Relaxed structures from a DFT study of these cases:
- interstitial Os in OsAl (Pm-3m)
- Al on Os's site in OsAl (Pm-3m)
- Os vacancy in OsAl (Pm-3m)
- Al vacancy in OsAl (Pm-3m)
- Os on Al's site in OsAl (Pm-3m)
- interstitial Al in OsAl (Pm-3m)

They can include metastable forms and reference structures, such as a clean host or a free molecule. Learned potentials proposed many of the starting structures, and made any amorphous part.

A periodic cell (Al55Os53), relaxed in r2SCAN:
108
Lattice="8.993 8.993 0 8.993 0 8.993 8.993 -8.993 0" pbc="T T T"
Al 5.995 -2.998 0.009
Al 8.997 -3.004 0.004
Al 11.986 -3.004 0.004
Al 14.988 -2.998 0.01
Al 5.99 0.003 0.003
Al 8.996 0.003 0.003
Al 11.987 0.002 0.003
Al 14.993 0.003 0.004
Al 5.99 2.993 0.003
Al 8.996 2.994 0.003
Al 11.987 2.994 0.003
Al 14.994 2.993 0.004
Al 8.997 6 0.004
Al 11.986 6 0.004
Al 10.491 -7.495 1.499
Os 10.492 -4.557 1.499
Os 7.492 -4.495 1.498
Os 13.491 -4.496 1.498
Os 4.498 -1.501 1.498
Os 7.499 -1.495 1.498
Os 10.492 -1.495 1.498
Os 13.485 -1.495 1.498
Os 16.485 -1.501 1.498
Os 4.437 1.498 1.498
Os 7.498 1.498 1.498
Os 10.491 1.498 1.498
Os 13.485 1.498 1.498
Os 16.547 1.498 1.498
Os 7.499 4.491 1.498
Os 10.492 4.491 1.499
Os 13.485 4.491 1.498
Os 10.491 7.553 1.499
Al 5.995 -2.998 2.987
Al 8.997 -3.004 2.993
Al 11.986 -3.004 2.993
Al 14.988 -2.998 2.987
Al 5.99 0.003 2.993
Al 8.996 0.003 2.994
Al 11.987 0.003 2.994
Al 14.994 0.003 2.993
Al 5.99 2.993 2.993
Al 8.996 2.994 2.994
Al 11.987 2.993 2.994
Al 14.994 2.993 2.993
Al 8.996 6 2.993
Al 11.987 6 2.993
Al 12.049 -5.938 3.055
Al 17.927 -0.059 3.055
Al 17.927 3.055 3.055
Al 12.048 8.934 3.055
Os 19.485 1.498 4.436
Os 13.491 -7.495 4.498
Os 10.492 -4.496 4.497
Os 13.508 -4.479 4.514
Os 16.488 -4.499 4.495
Os 7.496 -1.498 4.495
Os 10.492 -1.495 4.491
Os 13.488 -1.498 4.494
Os 16.468 -1.518 4.515
Os 19.485 -1.501 4.497
Os 7.498 1.498 4.492
Os 10.492 1.498 4.492
Os 13.485 1.498 4.491
Os 16.485 1.498 4.498
Os 10.492 4.491 4.491
Os 13.488 4.494 4.494
Os 16.468 4.514 4.515
Os 13.508 7.475 4.515
Al 14.988 -8.984 5.995
Al 14.988 -6.006 5.995
Al 9.003 -2.998 5.995
Al 11.98 -2.998 5.995
Al 14.988 -2.998 5.995
Al 17.996 -2.999 5.995
Al 20.973 -2.999 5.995
Al 8.997 0.003 6
Al 11.986 0.003 6
Al 14.988 0.009 5.995
Al 17.99 0.003 5.989
Al 20.979 0.003 5.989
Al 8.997 2.993 6
Al 11.987 2.993 6
Al 14.988 2.987 5.995
Al 17.99 2.993 5.989
Al 20.98 2.993 5.989
Al 14.988 5.995 5.995
Os 16.485 -7.495 7.492
Os 13.488 -4.499 7.496
Os 16.468 -4.479 7.475
Os 19.485 -4.496 7.492
Os 10.492 -1.501 7.492
Os 13.508 -1.518 7.475
Os 16.489 -1.498 7.495
Os 19.485 -1.495 7.498
Os 22.48 -1.498 7.495
Os 13.491 1.498 7.492
Os 16.492 1.498 7.498
Os 19.485 1.498 7.498
Os 22.477 1.498 7.498
Os 13.508 4.514 7.475
Os 16.489 4.494 7.495
Os 19.485 4.491 7.498
Os 16.468 7.475 7.475
Os 10.492 1.498 7.553
Al 17.928 -5.938 8.934
Al 12.048 -0.059 8.935
Al 12.048 3.055 8.935
Al 17.928 8.934 8.934

A periodic cell (Al53Os55), relaxed in r2SCAN:
108
Lattice="8.993 8.993 0 8.993 0 8.993 8.993 -8.993 0" pbc="T T T"
Al 5.989 -5.989 0
Al 8.993 -5.979 0
Al 3.004 -3.004 0
Al 5.997 -2.995 -0.001
Al 11.988 -2.993 -0.001
Al 3.013 0.003 0
Al 11.989 -0.001 -0.001
Al 14.97 0.003 0
Al 3.001 3.002 0
Al 11.986 2.995 -0.001
Al 5.986 5.987 0
Al 8.994 5.978 0
Os 10.493 -7.492 1.499
Os 7.49 -4.504 1.501
Os 10.494 -4.503 1.501
Os 13.487 -4.498 1.496
Os 4.487 -1.501 1.502
Os 7.491 -1.501 1.501
Os 10.493 -1.501 1.5
Os 13.499 -1.502 1.502
Os 16.478 -1.506 1.508
Os 4.489 1.503 1.501
Os 7.491 1.501 1.5
Os 10.492 1.5 1.5
Os 13.497 1.503 1.502
Os 16.484 1.504 1.502
Os 7.49 4.507 1.502
Os 10.495 4.506 1.502
Os 13.489 4.496 1.496
Os 10.498 7.491 1.504
Al 11.995 -8.991 3.001
Al 8.993 -5.991 3.001
Al 12.001 -5.985 3.007
Al 5.996 -2.996 2.996
Al 8.992 -2.994 2.995
Al 11.988 -2.995 2.995
Al 14.971 -3.015 3.014
Al 5.998 0 2.994
Al 8.992 -0.001 2.996
Al 11.987 0 2.994
Al 14.981 0.003 3.004
Al 17.987 0.003 3.013
Al 5.997 2.996 2.995
Al 8.992 2.995 2.993
Al 11.987 2.995 2.994
Al 14.975 3.011 3.01
Al 8.993 5.989 3.005
Al 12.004 5.981 3.011
Os 13.488 -7.496 4.495
Os 10.489 -4.498 4.494
Os 13.487 -4.499 4.495
Os 16.489 -4.497 4.497
Os 7.49 -1.502 4.506
Os 10.495 -1.502 4.505
Os 13.488 -1.496 4.496
Os 16.483 -1.502 4.486
Os 19.488 -1.501 4.487
Os 7.49 1.503 4.504
Os 10.494 1.503 4.503
Os 13.488 1.497 4.496
Os 16.484 1.503 4.488
Os 19.487 1.502 4.489
Os 10.489 4.496 4.496
Os 13.487 4.494 4.495
Os 16.489 4.495 4.494
Os 13.488 7.497 4.495
Al 14.98 -8.991 5.987
Al 14.973 -5.981 5.981
Al 8.994 -3.006 5.986
Al 12.005 -3.013 5.979
Al 14.989 -2.996 5.995
Al 17.985 -2.994 5.997
Al 20.982 -2.995 5.996
Al 8.994 0.002 5.978
Al 11.996 0.002 5.989
Al 14.991 0 5.997
Al 17.985 -0.001 5.996
Al 20.98 0 5.998
Al 8.994 3.003 5.99
Al 12.001 3.009 5.983
Al 14.99 2.997 5.997
Al 17.985 2.996 5.999
Al 20.98 2.996 5.997
Al 14.969 5.977 5.976
Os 16.482 -7.487 7.488
Os 13.489 -4.497 7.496
Os 16.483 -4.504 7.49
Os 19.488 -4.503 7.491
Os 10.499 -1.504 7.486
Os 13.48 -1.502 7.49
Os 16.483 -1.502 7.491
Os 19.486 -1.501 7.491
Os 22.492 -1.502 7.49
Os 10.493 1.502 7.492
Os 13.482 1.503 7.49
Os 16.484 1.501 7.491
Os 19.486 1.501 7.492
Os 22.49 1.503 7.49
Os 13.487 4.495 7.496
Os 16.483 4.507 7.49
Os 19.488 4.506 7.49
Os 16.477 7.486 7.483
Al 17.985 -2.996 8.992
Al 14.989 0 8.992
Al 17.984 -0.001 8.992
Al 14.992 2.996 8.992
Al 17.985 2.997 8.992
Os 17.971 8.97 8.986

A periodic cell (Al54Os55), relaxed in r2SCAN:
109
Lattice="8.993 8.993 0 8.993 0 8.993 8.993 -8.993 0" pbc="T T T"
Al 6.02 -6.01 0.001
Al 8.941 -5.786 0.001
Al 2.984 -2.974 0.001
Al 6.001 -2.993 0.001
Al 9.027 -3.002 0.001
Al 11.973 -3.004 0.001
Al 3.208 -0.053 0.001
Al 5.992 0.032 0.001
Al 9.005 0.011 0.001
Al 11.989 0.007 0.001
Al 14.912 -0.006 0.001
Os 0.956 0.955 0.001
Al 3.008 3.007 0.001
Al 5.99 2.978 0.001
Al 9.001 2.995 0.001
Al 11.974 2.98 0.001
Al 8.988 5.918 0.001
Al 5.965 5.963 0.001
Al 8.408 8.407 0.001
Os 7.477 -4.464 1.504
Os 10.531 -4.52 1.549
Os 13.5 -4.488 1.478
Os 4.53 -1.517 1.504
Os 7.504 -1.49 1.483
Os 10.504 -1.502 1.499
Os 13.486 -1.515 1.508
Os 4.474 1.537 1.549
Os 7.492 1.51 1.499
Os 10.488 1.494 1.516
Os 13.495 1.506 1.49
Os 16.548 1.465 1.48
Os 7.479 4.492 1.508
Os 10.5 4.501 1.49
Os 13.49 4.496 1.483
Os 10.459 7.554 1.48
Os 16.33 -1.657 1.687
Os 10.677 -7.31 2.029
Al 14.995 -5.989 3.021
Al 6.026 -2.968 2.965
Al 9.004 -2.988 2.995
Al 11.998 -2.992 3.021
Al 17.928 -0.059 3.018
Al 6.006 0.01 2.995
Al 8.977 -0.018 2.982
Al 12.011 -0.006 2.987
Al 14.974 0.049 3.01
Al 8.988 3.017 2.987
Al 11.981 2.987 2.975
Al 15.019 2.972 2.97
Al 9.043 5.98 3.01
Al 11.966 6.025 2.97
Al 12.191 -5.796 3.148
Al 14.896 -3.091 3.059
Al 17.874 3.103 3.059
Al 12.097 8.88 3.059
Os 13.528 4.534 4.372
Os 13.509 -7.489 4.521
Os 10.498 -4.478 4.521
Os 16.472 -4.47 4.489
Os 7.481 -1.513 4.49
Os 10.491 -1.484 4.489
Os 13.517 -1.516 4.489
Os 16.474 -1.513 4.505
Os 19.485 -1.484 4.507
Os 7.51 1.497 4.489
Os 10.475 1.481 4.479
Os 13.509 1.503 4.474
Os 16.503 1.497 4.507
Os 19.468 1.481 4.516
Os 10.498 4.516 4.474
Os 16.472 4.522 4.507
Os 13.517 7.478 4.506
Os 13.528 -4.459 4.623
Al 12.192 3.198 5.848
Al 17.873 -5.89 5.937
Al 12.097 -0.114 5.937
Al 14.896 5.902 5.936
Al 14.974 -8.944 5.986
Al 15.019 -6.021 6.026
Al 9.043 -3.013 5.986
Al 11.966 -2.968 6.026
Al 15.019 -2.968 6.03
Al 17.997 -2.988 6
Al 8.935 -0.059 5.977
Al 14.999 0.01 6
Al 17.97 -0.017 6.013
Al 21.004 -0.006 6.009
Al 14.995 3.004 5.975
Al 17.981 3.017 6.009
Al 20.974 2.987 6.021
Al 11.998 6.001 5.975
Os 10.677 1.683 6.966
Os 16.33 7.336 7.309
Os 19.524 -4.52 7.446
Os 13.467 1.537 7.446
Os 16.548 -7.528 7.515
Os 13.49 -4.497 7.513
Os 16.47 -4.464 7.492
Os 13.523 -1.517 7.492
Os 16.497 -1.49 7.512
Os 19.497 -1.502 7.496
Os 22.479 -1.515 7.487
Os 10.459 -1.439 7.516
Os 16.485 1.51 7.496
Os 19.481 1.494 7.48
Os 22.488 1.506 7.506
Os 13.5 4.505 7.517
Os 16.472 4.492 7.487
Os 19.493 4.501 7.506

A periodic cell (Al54Os55), relaxed in r2SCAN:
109
Lattice="8.993 8.993 0 8.993 0 8.993 8.993 -8.993 0" pbc="T T T"
Al 6.008 -2.986 0.001
Al 8.999 -2.995 0.006
Al 14.954 -3.033 0.037
Al 5.999 0.005 0.006
Al 9.012 0.018 0.019
Al 11.987 0 0
Al 8.994 2.993 0
Al 11.988 2.994 0.001
Os 9.858 -8.129 0.866
Os 7.48 -4.485 1.498
Os 10.526 -4.476 1.533
Os 13.511 -4.476 1.505
Os 4.509 -1.514 1.498
Os 7.492 -1.502 1.508
Os 10.491 -1.509 1.498
Os 13.482 -1.494 1.498
Os 16.465 -1.522 1.49
Os 4.518 1.533 1.533
Os 7.485 1.497 1.498
Os 10.491 1.497 1.498
Os 13.496 1.497 1.497
Os 16.463 1.462 1.463
Os 7.5 4.488 1.498
Os 10.491 4.502 1.497
Os 13.489 4.495 1.488
Os 10.456 7.469 1.463
Os 11.12 -6.866 2.127
Al 8.987 -2.996 3.002
Al 15.021 -2.966 2.958
Al 17.979 -3.003 3.002
Al 12.011 -2.945 3.018
Al 5.998 -0.007 3.002
Al 8.994 0 2.994
Al 11.988 0 2.995
Al 14.984 -0.008 3.002
Al 6.049 3.017 3.018
Al 8.994 2.994 2.995
Al 11.97 2.976 2.977
Al 14.983 2.989 2.989
Al 17.852 3.031 3.031
Al 11.983 5.989 2.989
Al 14.974 5.98 2.994
Al 12.025 8.858 3.031
Al 17.951 -0.036 3.13
Al 12.418 -5.569 3.425
Os 13.443 4.449 4.45
Os 13.511 -7.489 4.518
Os 10.498 -4.476 4.518
Os 16.493 -4.477 4.516
Os 7.472 -1.522 4.489
Os 10.491 -1.494 4.489
Os 13.51 -1.494 4.516
Os 16.49 -1.497 4.508
Os 19.484 -1.514 4.509
Os 7.5 1.497 4.489
Os 10.491 1.496 4.503
Os 13.489 1.487 4.496
Os 16.473 1.497 4.509
Os 19.52 1.533 4.518
Os 10.481 4.495 4.496
Os 16.474 4.491 4.492
Os 13.485 7.48 4.492
Os 13.707 -4.28 4.714
Al 8.971 -0.023 5.939
Al 14.863 5.869 5.87
Al 14.954 -8.957 5.961
Al 15.021 -6.035 6.028
Al 17.979 -5.992 5.991
Al 9.03 -3.033 5.961
Al 11.952 -2.966 6.028
Al 17.988 -2.986 6.007
Al 11.995 -0.008 5.991
Al 15.001 0.001 6.007
Al 17.993 0.006 5.998
Al 20.989 -0.007 5.997
Al 11.982 2.988 5.99
Al 14.974 2.993 5.981
Al 17.98 3.002 5.997
Al 21.004 3.017 6.049
Al 11.987 5.98 5.981
Al 15.111 -2.877 6.117
Os 16.266 7.272 7.273
Os 16.465 -7.503 7.471
Os 13.51 -4.477 7.5
Os 16.49 -4.486 7.497
Os 19.484 -4.485 7.48
Os 10.484 -1.523 7.471
Os 13.501 -1.497 7.497
Os 16.532 -1.455 7.538
Os 19.494 -1.502 7.492
Os 22.475 -1.522 7.472
Os 10.456 1.462 7.47
Os 13.502 1.497 7.48
Os 16.485 1.507 7.492
Os 19.484 1.497 7.485
Os 22.475 1.497 7.5
Os 13.485 4.491 7.481
Os 16.465 4.488 7.472
Os 19.484 4.488 7.5
Al 17.555 8.561 8.561
Al 12.024 3.03 8.858
Al 14.984 -5.992 8.986
Al 17.951 -5.864 8.958
Al 11.995 -3.003 8.986
Al 20.989 -2.996 8.987
Al 12.123 -0.036 8.958
Al 23.926 -0.023 8.971
Al 14.991 3.002 8.987
Al 17.964 5.939 8.971

A periodic cell (Al54Os55), relaxed in r2SCAN:
109
Lattice="8.993 8.993 0 8.993 0 8.993 8.993 -8.993 0" pbc="T T T"
Al 5.995 -2.999 0.01
Al 9.019 -3.021 0.029
Al 11.965 -3.021 0.029
Al 14.988 -2.999 0.01
Al 8.996 0.003 0.003
Al 11.988 0.003 0.003
Al 8.996 2.992 0.003
Al 11.988 2.993 0.003
Al 9.019 6.016 0.029
Al 11.965 6.016 0.029
Os 9.349 -7.495 1.498
Os 11.634 -7.495 1.498
Os 10.492 -4.703 1.498
Os 7.464 -4.511 1.498
Os 13.52 -4.511 1.498
Os 4.527 -1.487 1.498
Os 7.524 -1.522 1.498
Os 10.492 -1.502 1.498
Os 13.459 -1.522 1.498
Os 16.457 -1.487 1.498
Os 4.985 1.498 1.498
Os 7.429 1.498 1.498
Os 10.492 1.498 1.498
Os 13.554 1.498 1.498
Os 15.998 1.498 1.498
Os 7.524 4.518 1.498
Os 10.492 4.497 1.498
Os 13.459 4.518 1.498
Os 10.492 7.699 1.498
Al 5.995 -2.999 2.986
Al 9.019 -3.021 2.967
Al 11.965 -3.021 2.967
Al 14.988 -2.999 2.986
Al 8.996 0.003 2.993
Al 11.988 0.003 2.993
Al 8.996 2.992 2.993
Al 11.988 2.993 2.993
Al 9.019 6.016 2.967
Al 11.965 6.016 2.967
Al 15.051 -5.872 3.121
Al 6.058 -0.126 3.121
Al 14.925 -0.126 3.122
Al 14.925 3.121 3.122
Al 12.092 -5.796 3.198
Al 17.885 -0.202 3.198
Al 17.885 3.197 3.198
Al 12.092 8.791 3.198
Os 19.485 1.498 4.29
Os 13.52 -7.495 4.483
Os 10.492 -4.462 4.532
Os 16.538 -4.47 4.523
Os 7.545 -1.528 4.523
Os 10.492 -1.49 4.486
Os 13.439 -1.528 4.523
Os 19.485 -1.536 4.532
Os 7.524 1.498 4.518
Os 10.492 1.498 4.497
Os 13.459 1.498 4.518
Os 16.457 1.498 4.482
Os 10.492 4.486 4.486
Os 13.439 4.523 4.524
Os 13.521 -4.434 4.559
Os 16.455 -1.564 4.559
Os 16.455 4.559 4.559
Os 13.522 7.429 4.559
Al 14.988 -8.984 5.995
Al 14.989 -6.007 5.994
Al 9.035 -2.999 5.994
Al 11.949 -2.999 5.994
Al 14.988 -2.999 5.994
Al 18.028 -2.999 5.995
Al 20.942 -2.999 5.994
Al 9.019 0.029 6.016
Al 11.965 0.029 6.016
Al 14.988 0.009 5.994
Al 18.012 0.029 5.972
Al 20.958 0.029 5.972
Al 9.019 2.966 6.016
Al 11.965 2.967 6.016
Al 14.988 2.986 5.994
Al 18.012 2.967 5.972
Al 20.958 2.967 5.972
Al 14.988 5.994 5.994
Os 16.455 -4.434 7.429
Os 13.522 -1.564 7.429
Os 13.522 4.559 7.429
Os 16.455 7.429 7.429
Os 16.457 -7.495 7.506
Os 13.439 -4.47 7.465
Os 19.485 -4.461 7.457
Os 10.492 -1.536 7.457
Os 16.538 -1.528 7.465
Os 19.485 -1.49 7.503
Os 22.432 -1.528 7.465
Os 13.52 1.498 7.506
Os 16.517 1.498 7.471
Os 19.485 1.498 7.492
Os 22.452 1.498 7.471
Os 16.538 4.523 7.465
Os 19.485 4.486 7.503
Os 10.492 1.498 7.699
Al 17.885 -5.795 8.791
Al 12.092 -0.202 8.791
Al 12.092 3.197 8.791
Al 17.885 8.791 8.791
Al 14.926 -5.872 8.867
Al 15.051 -0.126 8.867
Al 23.918 -0.126 8.867
Al 15.051 3.121 8.867
